Relaxed structures: Ca2SF2

Films of Ca2SF2 were cut with (11-20) or (10-11) faces. Each has the bulk's composition, and bare surfaces. Indices refer to the conventional cell of the ordered crystal (P-3m1). The in-plane lattice was held at the bulk's, and all atoms relaxed.

Ca2SF2 (P-3m1), relaxed in r2SCAN:
{"group": "P-3m1", "cell": {"a": 3.916, "c": 6.498}, "sites": [["Ca", "2d", "1/3", "2/3", 0.2585], ["F", "2d", "1/3", "2/3", 0.6185], ["S", "1a", 0, 0, 0]]}

Ca2SF2 (P-3m1), relaxed in r2SCAN+D3(BJ):
{"group": "P-3m1", "cell": {"a": 3.896, "c": 6.475}, "sites": [["Ca", "2d", "1/3", "2/3", 0.2585], ["F", "2d", "1/3", "2/3", 0.6187], ["S", "1a", 0, 0, 0]]}

The (11-20) surface of Ca2SF2 (P-3m1), 9.7 Å film, relaxed in r2SCAN:
25
Lattice="6.4981 0 0 0 6.7831 0 0 0 20.7685" pbc="T T F"
S 0 3.392 6.357
F 2.494 1.03 6.587
F 4.004 5.753 6.587
Ca 4.74 1.177 6.654
Ca 1.758 5.606 6.654
S 0 0 8.405
Ca 1.631 2.275 8.355
Ca 4.867 4.509 8.355
F 4.009 2.275 8.467
F 2.489 4.508 8.467
F 2.456 1.109 10.384
Ca 4.785 1.133 10.384
S 0 3.392 10.384
Ca 1.713 5.65 10.384
F 4.042 5.674 10.384
F 4.009 2.275 12.301
F 2.489 4.508 12.301
S 0 0 12.363
Ca 1.631 2.275 12.414
Ca 4.867 4.509 12.414
Ca 4.74 1.177 14.115
Ca 1.758 5.606 14.115
F 2.494 1.03 14.182
F 4.004 5.753 14.182
S 0 3.392 14.411

The (11-20) surface of Ca2SF2 (P-3m1), 9.7 Å film, relaxed in PBEsol:
25
Lattice="6.4652 0 0 0 6.7278 0 0 0 20.7685" pbc="T T F"
S 0 3.364 6.398
F 2.476 1.026 6.6
F 3.989 5.702 6.6
Ca 4.716 1.167 6.682
Ca 1.749 5.561 6.682
S 0 0 8.421
Ca 1.616 2.255 8.369
Ca 4.85 4.472 8.369
F 3.992 2.254 8.481
F 2.473 4.474 8.481
F 2.437 1.1 10.384
Ca 4.765 1.122 10.384
S 0 3.364 10.384
Ca 1.7 5.605 10.384
F 4.029 5.628 10.384
S 0 0 12.348
F 3.992 2.254 12.288
F 2.473 4.474 12.288
Ca 1.616 2.255 12.4
Ca 4.85 4.472 12.4
Ca 4.716 1.167 14.086
Ca 1.749 5.561 14.086
F 2.476 1.026 14.168
F 3.989 5.702 14.168
S 0 3.364 14.371

The (11-20) surface of Ca2SF2 (P-3m1), 9.7 Å film, relaxed in r2SCAN+D3(BJ):
25
Lattice="6.4748 0 0 0 6.7474 0 0 0 20.7685" pbc="T T F"
S 0 3.374 6.363
F 2.483 1.03 6.588
F 3.992 5.717 6.588
Ca 4.725 1.171 6.656
Ca 1.75 5.577 6.656
S 0 0 8.413
Ca 1.626 2.263 8.363
Ca 4.849 4.484 8.363
F 3.995 2.261 8.473
F 2.48 4.486 8.473
F 2.446 1.107 10.384
Ca 4.77 1.126 10.384
S 0 3.374 10.384
Ca 1.705 5.622 10.384
F 4.029 5.64 10.384
F 3.995 2.261 12.296
F 2.48 4.486 12.296
S 0 0 12.355
Ca 1.626 2.263 12.405
Ca 4.849 4.484 12.405
Ca 4.725 1.171 14.112
Ca 1.75 5.577 14.112
F 2.483 1.03 14.181
F 3.992 5.717 14.181
S 0 3.374 14.405

The (11-20) surface of Ca2SF2 (P-3m1), 9.7 Å film, relaxed in HSE06:
25
Lattice="6.5162 0 0 0 6.8059 0 0 0 20.7685" pbc="T T F"
S 0 3.403 6.349
F 2.503 1.032 6.568
Ca 4.752 1.181 6.647
Ca 1.764 5.625 6.647
F 4.013 5.773 6.568
Ca 1.626 2.282 8.342
Ca 4.89 4.524 8.342
S 0 0 8.395
F 4.021 2.281 8.459
F 2.495 4.525 8.459
F 2.461 1.107 10.384
Ca 4.801 1.137 10.384
S 0 3.403 10.384
Ca 1.715 5.669 10.384
F 4.055 5.699 10.384
F 4.021 2.281 12.31
F 2.495 4.525 12.31
S 0 0 12.373
Ca 1.626 2.282 12.426
Ca 4.89 4.524 12.426
Ca 4.752 1.181 14.121
Ca 1.764 5.625 14.121
F 2.503 1.032 14.2
F 4.013 5.773 14.2
S 0 3.403 14.42

The (10-11) surface of Ca2SF2 (P-3m1), 9.0 Å film, relaxed in r2SCAN:
15
Lattice="3.9162 0 0 -1.9581 7.3299 0 0 0 21.4079" pbc="T T F"
Ca 0 6.372 6.848
S 1.958 1.421 7.726
F 0 4.373 7.674
F 1.958 6.09 7.656
Ca 1.958 3.945 8.843
Ca 0 0.647 9.555
F 1.958 5.825 10.386
S 0 3.123 10.704
F 1.958 0.421 11.022
Ca 0 5.599 11.853
Ca 1.958 2.301 12.565
F 0 1.873 13.734
S 1.958 4.825 13.682
F 1.958 0.156 13.752
Ca 1.958 7.203 14.56

The (10-11) surface of Ca2SF2 (P-3m1), 9.0 Å film, relaxed in PBEsol:
15
Lattice="3.8843 0 0 -1.9421 7.2879 0 0 0 21.4079" pbc="T T F"
Ca 0 6.347 6.867
F 0 4.345 7.677
F 1.942 6.066 7.671
S 1.942 1.416 7.758
Ca 1.942 3.921 8.854
Ca 0 0.646 9.568
F 1.942 5.786 10.384
S 0 3.105 10.704
F 1.942 0.424 11.024
Ca 0 5.564 11.84
Ca 1.942 2.29 12.554
F 1.942 0.145 13.737
F 0 1.865 13.731
S 1.942 4.794 13.65
Ca 1.942 7.151 14.541

The (10-11) surface of Ca2SF2 (P-3m1), 9.0 Å film, relaxed in r2SCAN+D3(BJ):
15
Lattice="3.8956 0 0 -1.9478 7.301 0 0 0 21.4079" pbc="T T F"
Ca 0 6.354 6.854
S 1.948 1.429 7.721
F 0 4.355 7.673
F 1.948 6.082 7.691
Ca 1.948 3.934 8.854
Ca 0 0.642 9.551
F 1.948 5.801 10.402
S 0 3.111 10.704
F 1.948 0.42 11.006
Ca 0 5.579 11.857
Ca 1.948 2.287 12.554
F 1.948 0.139 13.717
F 0 1.866 13.735
S 1.948 4.792 13.686
Ca 1.948 7.168 14.554
